Relaxed structures from a DFT study of the reaction AsH3(g) + CH3* → AsH2* + CH4(g) (exchange with a surface group; the molecule's H atom bonds to the surface group's C atom, and the rest of the molecule stays on the surface) at a surface In atom on otherwise clean InP(001)-2×4 with mixed dimers

They can include metastable forms and reference structures, such as a clean host or a free molecule. Learned potentials proposed many of the starting structures, and made any amorphous part.

A slab (CH28In50P50), relaxed in r2SCAN+rVV10 with the first 56 atoms held:
129
Lattice="16.6476 0 0 0 16.6476 0 0 0 30" pbc="T T F"
H 0.994 0 6
H 3.168 0 6
H 7.33 0 6
H 9.317 0 6
H 11.492 0 6
H 15.654 0 6
H 3.168 4.162 6
H 5.155 4.162 6
H 7.33 4.162 6
H 11.492 4.162 6
H 13.479 4.162 6
H 15.654 4.162 6
H 0.994 8.324 6
H 3.168 8.324 6
H 7.33 8.324 6
H 9.317 8.324 6
H 11.492 8.324 6
H 15.654 8.324 6
H 3.168 12.486 6
H 5.155 12.486 6
H 7.33 12.486 6
H 11.492 12.486 6
H 13.479 12.486 6
H 15.654 12.486 6
P 2.081 0 6.929
P 6.243 0 6.929
P 10.405 0 6.929
P 14.567 0 6.929
P 2.081 4.162 6.929
P 6.243 4.162 6.929
P 10.405 4.162 6.929
P 14.567 4.162 6.929
P 2.081 8.324 6.929
P 6.243 8.324 6.929
P 10.405 8.324 6.929
P 14.567 8.324 6.929
P 2.081 12.486 6.929
P 6.243 12.486 6.929
P 10.405 12.486 6.929
P 14.567 12.486 6.929
In 2.081 2.081 8.4
In 6.243 2.081 8.4
In 10.405 2.081 8.4
In 14.567 2.081 8.4
In 2.081 6.243 8.4
In 6.243 6.243 8.4
In 10.405 6.243 8.4
In 14.567 6.243 8.4
In 2.081 10.405 8.4
In 6.243 10.405 8.4
In 10.405 10.405 8.4
In 14.567 10.405 8.4
In 2.081 14.567 8.4
In 6.243 14.567 8.4
In 10.405 14.567 8.4
In 14.567 14.567 8.4
P 4.173 2.076 9.848
P 12.514 2.072 9.848
P 8.342 6.196 9.83
P 8.342 14.519 9.833
P 0.023 2.122 9.93
P 8.343 2.141 9.865
P 0.023 6.203 9.947
P 4.172 6.248 9.853
P 12.516 6.252 9.853
P 0.022 10.43 9.928
P 4.173 10.387 9.855
P 12.515 10.383 9.855
P 8.343 10.466 9.867
P 0.023 14.534 9.943
P 4.171 14.579 9.858
P 12.516 14.586 9.859
In 8.376 8.312 11.241
In 8.377 16.637 11.238
In 4.223 0.014 11.303
In 12.642 0.018 11.309
In 4.206 4.156 11.332
In 12.515 4.157 11.324
In 4.223 8.315 11.308
In 12.637 8.315 11.314
In 4.216 12.478 11.318
In 12.501 12.479 11.309
In 0.049 0.014 11.417
In 8.411 4.194 11.391
In 0.049 8.325 11.426
In 8.41 12.517 11.39
In 0.091 4.152 11.522
In 0.091 12.471 11.482
P 6.321 8.229 12.707
P 10.483 8.232 12.655
P 6.318 16.584 12.712
P 10.489 16.59 12.658
P 6.315 4.225 12.828
P 6.315 12.551 12.829
P 2.179 0.063 12.93
P 10.458 4.226 12.871
P 2.182 8.317 12.937
P 14.565 12.444 12.932
P 10.454 12.553 12.872
P 14.627 0.06 12.991
P 2.219 4.133 13.015
P 14.55 4.129 12.954
P 14.623 8.316 12.995
P 2.199 12.446 12.994
In 3.22 14.606 13.944
In 13.561 14.585 13.943
In 3.338 6.249 14.03
In 13.45 6.227 14.028
In 3.435 2.071 14.115
In 13.347 2.087 14.117
In 3.349 10.349 14.051
In 6.293 10.341 14.113
In 10.487 10.318 14.106
In 13.434 10.367 14.052
In 6.46 2.041 14.164
In 10.318 2.016 14.157
In 6.034 14.606 14.448
In 10.743 14.643 14.435
In 6.233 6.284 14.474
In 10.555 6.318 14.464
P 8.39 9.732 15.528
In 8.382 15.796 15.473
P 8.391 1.682 15.817
In 8.395 7.071 16.14
H 8.406 10.544 16.691
C 8.397 6.997 18.312
H 8.397 5.956 18.632
H 7.508 7.492 18.701
H 9.286 7.492 18.7

A slab (AsCH31In50P50), relaxed in r2SCAN+rVV10 with the first 56 atoms held:
133
Lattice="16.6476 0 0 0 16.6476 0 0 0 30" pbc="T T F"
H 0.994 0 6
H 3.168 0 6
H 7.33 0 6
H 9.317 0 6
H 11.492 0 6
H 15.654 0 6
H 3.168 4.162 6
H 5.155 4.162 6
H 7.33 4.162 6
H 11.492 4.162 6
H 13.479 4.162 6
H 15.654 4.162 6
H 0.994 8.324 6
H 3.168 8.324 6
H 7.33 8.324 6
H 9.317 8.324 6
H 11.492 8.324 6
H 15.654 8.324 6
H 3.168 12.486 6
H 5.155 12.486 6
H 7.33 12.486 6
H 11.492 12.486 6
H 13.479 12.486 6
H 15.654 12.486 6
P 2.081 0 6.929
P 6.243 0 6.929
P 10.405 0 6.929
P 14.567 0 6.929
P 2.081 4.162 6.929
P 6.243 4.162 6.929
P 10.405 4.162 6.929
P 14.567 4.162 6.929
P 2.081 8.324 6.929
P 6.243 8.324 6.929
P 10.405 8.324 6.929
P 14.567 8.324 6.929
P 2.081 12.486 6.929
P 6.243 12.486 6.929
P 10.405 12.486 6.929
P 14.567 12.486 6.929
In 2.081 2.081 8.4
In 6.243 2.081 8.4
In 10.405 2.081 8.4
In 14.567 2.081 8.4
In 2.081 6.243 8.4
In 6.243 6.243 8.4
In 10.405 6.243 8.4
In 14.567 6.243 8.4
In 2.081 10.405 8.4
In 6.243 10.405 8.4
In 10.405 10.405 8.4
In 14.567 10.405 8.4
In 2.081 14.567 8.4
In 6.243 14.567 8.4
In 10.405 14.567 8.4
In 14.567 14.567 8.4
P 4.173 2.076 9.849
P 12.513 2.069 9.847
P 8.342 6.195 9.831
P 8.341 14.517 9.831
P 0.023 2.122 9.932
P 8.343 2.143 9.865
P 0.023 6.202 9.949
P 4.172 6.247 9.854
P 12.515 6.255 9.852
P 0.023 10.43 9.928
P 4.173 10.386 9.855
P 12.515 10.383 9.854
P 8.342 10.469 9.865
P 0.023 14.534 9.943
P 4.172 14.581 9.859
P 12.517 14.585 9.859
In 8.37 8.316 11.234
In 8.373 16.637 11.233
In 4.223 0.016 11.305
In 12.643 0.015 11.312
In 4.206 4.156 11.333
In 12.514 4.157 11.317
In 4.224 8.314 11.31
In 12.642 8.317 11.314
In 4.217 12.479 11.317
In 12.501 12.478 11.309
In 0.053 0.013 11.418
In 8.413 4.195 11.395
In 0.048 8.326 11.427
In 8.409 12.518 11.392
In 0.09 4.151 11.526
In 0.091 12.47 11.483
P 10.48 8.247 12.641
P 10.484 16.58 12.65
P 6.321 8.229 12.709
P 6.318 16.586 12.712
P 6.316 4.225 12.83
P 6.315 12.552 12.829
P 2.182 0.063 12.932
P 10.463 4.223 12.871
P 2.182 8.317 12.938
P 14.566 12.441 12.932
P 10.455 12.553 12.872
P 14.632 0.058 12.993
P 2.219 4.132 13.017
P 14.54 4.129 12.952
P 14.624 8.313 13
P 2.2 12.448 12.994
In 3.224 14.607 13.947
In 13.564 14.584 13.939
In 3.336 6.249 14.032
In 13.444 6.222 14.032
In 3.348 10.351 14.048
In 10.334 2.004 14.15
In 3.441 2.071 14.118
In 13.348 2.088 14.111
In 6.29 10.342 14.114
In 10.483 10.321 14.107
In 13.433 10.364 14.053
In 6.469 2.041 14.166
In 10.551 6.334 14.438
In 6.041 14.608 14.449
In 10.749 14.641 14.434
In 6.231 6.284 14.478
P 8.387 9.729 15.529
In 8.392 15.799 15.473
P 8.406 1.685 15.815
In 8.402 7.07 16.132
H 11.136 4.042 16.683
H 8.406 10.537 16.694
As 12.58 4.079 17.144
H 12.347 2.985 18.173
H 12.3 5.182 18.152
C 8.455 6.98 18.303
H 8.527 5.939 18.617
H 7.548 7.418 18.718
H 9.321 7.528 18.673

A slab (AsCH31In50P50), relaxed in r2SCAN+rVV10 with the first 56 atoms held:
133
Lattice="16.6476 0 0 0 16.6476 0 0 0 30" pbc="T T F"
H 0.994 0 6
H 3.168 0 6
H 7.33 0 6
H 9.317 0 6
H 11.492 0 6
H 15.654 0 6
H 3.168 4.162 6
H 5.155 4.162 6
H 7.33 4.162 6
H 11.492 4.162 6
H 13.479 4.162 6
H 15.654 4.162 6
H 0.994 8.324 6
H 3.168 8.324 6
H 7.33 8.324 6
H 9.317 8.324 6
H 11.492 8.324 6
H 15.654 8.324 6
H 3.168 12.486 6
H 5.155 12.486 6
H 7.33 12.486 6
H 11.492 12.486 6
H 13.479 12.486 6
H 15.654 12.486 6
P 2.081 0 6.929
P 6.243 0 6.929
P 10.405 0 6.929
P 14.567 0 6.929
P 2.081 4.162 6.929
P 6.243 4.162 6.929
P 10.405 4.162 6.929
P 14.567 4.162 6.929
P 2.081 8.324 6.929
P 6.243 8.324 6.929
P 10.405 8.324 6.929
P 14.567 8.324 6.929
P 2.081 12.486 6.929
P 6.243 12.486 6.929
P 10.405 12.486 6.929
P 14.567 12.486 6.929
In 2.081 2.081 8.4
In 6.243 2.081 8.4
In 10.405 2.081 8.4
In 14.567 2.081 8.4
In 2.081 6.243 8.4
In 6.243 6.243 8.4
In 10.405 6.243 8.4
In 14.567 6.243 8.4
In 2.081 10.405 8.4
In 6.243 10.405 8.4
In 10.405 10.405 8.4
In 14.567 10.405 8.4
In 2.081 14.567 8.4
In 6.243 14.567 8.4
In 10.405 14.567 8.4
In 14.567 14.567 8.4
P 4.173 2.077 9.849
P 12.514 2.072 9.848
P 8.342 6.195 9.831
P 8.342 14.518 9.832
P 0.023 2.122 9.93
P 8.344 2.141 9.866
P 0.023 6.203 9.947
P 4.171 6.247 9.853
P 12.515 6.252 9.854
P 0.023 10.429 9.928
P 4.172 10.389 9.854
P 12.514 10.382 9.855
P 8.344 10.467 9.867
P 0.023 14.534 9.943
P 4.171 14.58 9.857
P 12.516 14.586 9.859
In 8.379 8.313 11.239
In 8.379 16.636 11.238
In 4.223 0.014 11.303
In 12.641 0.017 11.31
In 4.206 4.157 11.334
In 12.514 4.156 11.324
In 4.22 8.316 11.304
In 12.637 8.315 11.314
In 4.216 12.48 11.318
In 12.501 12.48 11.308
In 0.048 0.014 11.416
In 8.411 4.194 11.394
In 0.05 8.325 11.427
In 8.41 12.518 11.392
In 0.093 4.152 11.522
In 0.091 12.47 11.483
P 6.32 8.238 12.697
P 10.483 8.23 12.658
P 6.319 16.578 12.709
P 10.49 16.589 12.66
P 6.315 4.223 12.832
P 6.315 12.553 12.829
P 2.177 0.061 12.928
P 10.458 4.226 12.873
P 2.183 8.314 12.938
P 14.565 12.443 12.932
P 10.455 12.553 12.872
P 14.628 0.057 12.99
P 2.219 4.133 13.018
P 14.55 4.128 12.954
P 14.623 8.315 12.996
P 2.2 12.446 12.995
In 3.219 14.607 13.947
In 13.564 14.583 13.949
In 3.339 6.248 14.038
In 13.452 6.226 14.027
In 3.35 10.349 14.048
In 3.437 2.066 14.111
In 13.351 2.085 14.115
In 6.295 10.343 14.113
In 10.486 10.318 14.106
In 13.433 10.366 14.05
In 6.457 2.033 14.159
In 10.323 2.016 14.159
In 10.746 14.641 14.438
In 6.239 6.295 14.462
In 10.561 6.317 14.47
In 6.033 14.606 14.451
P 8.389 9.73 15.528
In 8.384 15.788 15.477
P 8.391 1.676 15.812
In 8.392 7.067 16.139
H 6.071 4.284 16.602
H 8.406 10.545 16.688
As 5.77 3.52 17.882
C 8.396 7.008 18.313
H 7.088 3.944 18.492
H 5.054 4.729 18.468
H 8.725 6.026 18.648
H 7.393 7.199 18.692
H 9.08 7.766 18.696

A slab (AsH27In50P50), relaxed in r2SCAN+rVV10 with the first 56 atoms held:
128
Lattice="16.6476 0 0 0 16.6476 0 0 0 30" pbc="T T F"
H 0.994 0 6
H 3.168 0 6
H 7.33 0 6
H 9.317 0 6
H 11.492 0 6
H 15.654 0 6
H 3.168 4.162 6
H 5.155 4.162 6
H 7.33 4.162 6
H 11.492 4.162 6
H 13.479 4.162 6
H 15.654 4.162 6
H 0.994 8.324 6
H 3.168 8.324 6
H 7.33 8.324 6
H 9.317 8.324 6
H 11.492 8.324 6
H 15.654 8.324 6
H 3.168 12.486 6
H 5.155 12.486 6
H 7.33 12.486 6
H 11.492 12.486 6
H 13.479 12.486 6
H 15.654 12.486 6
P 2.081 0 6.929
P 6.243 0 6.929
P 10.405 0 6.929
P 14.567 0 6.929
P 2.081 4.162 6.929
P 6.243 4.162 6.929
P 10.405 4.162 6.929
P 14.567 4.162 6.929
P 2.081 8.324 6.929
P 6.243 8.324 6.929
P 10.405 8.324 6.929
P 14.567 8.324 6.929
P 2.081 12.486 6.929
P 6.243 12.486 6.929
P 10.405 12.486 6.929
P 14.567 12.486 6.929
In 2.081 2.081 8.4
In 6.243 2.081 8.4
In 10.405 2.081 8.4
In 14.567 2.081 8.4
In 2.081 6.243 8.4
In 6.243 6.243 8.4
In 10.405 6.243 8.4
In 14.567 6.243 8.4
In 2.081 10.405 8.4
In 6.243 10.405 8.4
In 10.405 10.405 8.4
In 14.567 10.405 8.4
In 2.081 14.567 8.4
In 6.243 14.567 8.4
In 10.405 14.567 8.4
In 14.567 14.567 8.4
P 4.175 2.069 9.839
P 12.514 2.058 9.842
P 8.343 6.18 9.839
P 8.342 14.538 9.839
P 12.517 14.583 9.848
P 0.019 2.108 9.927
P 8.344 2.141 9.873
P 0.014 6.215 9.92
P 4.175 6.2 9.881
P 12.513 6.244 9.857
P 0.021 10.442 9.918
P 4.177 10.404 9.861
P 12.515 10.384 9.857
P 8.343 10.473 9.87
P 0.014 14.51 9.918
P 4.175 14.642 9.878
In 8.371 8.309 11.214
In 8.363 0 11.276
In 12.646 0.005 11.308
In 12.508 4.134 11.313
In 4.243 8.305 11.275
In 12.627 8.313 11.303
In 4.218 12.525 11.302
In 12.507 12.489 11.299
In 4.212 0.086 11.39
In 4.191 4.07 11.404
In 8.392 4.184 11.419
In 0.043 8.334 11.378
In 8.403 12.534 11.388
In 0.091 16.613 11.4
In 0.123 4.175 11.474
In 0.1 12.474 11.479
P 10.468 8.235 12.658
P 6.336 8.251 12.719
P 10.505 16.569 12.661
P 6.326 0.006 12.774
P 6.313 12.599 12.83
P 2.142 0.098 12.917
P 14.58 4.097 12.904
P 6.313 4.161 12.875
P 10.466 4.164 12.871
P 2.164 8.377 12.89
P 14.573 12.462 12.925
P 10.46 12.558 12.855
P 14.649 0.032 12.953
P 2.158 4.049 12.994
P 14.637 8.341 12.976
P 2.201 12.473 12.986
In 3.081 6.216 13.88
In 13.593 6.204 13.94
In 3.172 14.667 13.935
In 3.323 10.393 14.028
In 13.461 10.399 14.033
In 13.558 14.598 13.968
In 13.452 2.051 14.128
In 10.539 10.339 14.089
In 6.238 10.393 14.092
In 10.453 1.962 14.211
In 6.577 2.045 14.324
In 5.876 6.242 14.379
In 10.783 6.259 14.385
In 10.736 14.627 14.446
In 5.998 14.659 14.464
In 1.425 2.035 14.788
In 8.321 7.104 15.459
P 8.383 9.778 15.461
In 8.39 15.789 15.51
As 4.233 2.018 15.621
P 8.578 1.659 15.889
H 4.48 0.922 16.639
H 4.452 3.131 16.627
H 8.408 10.34 16.761
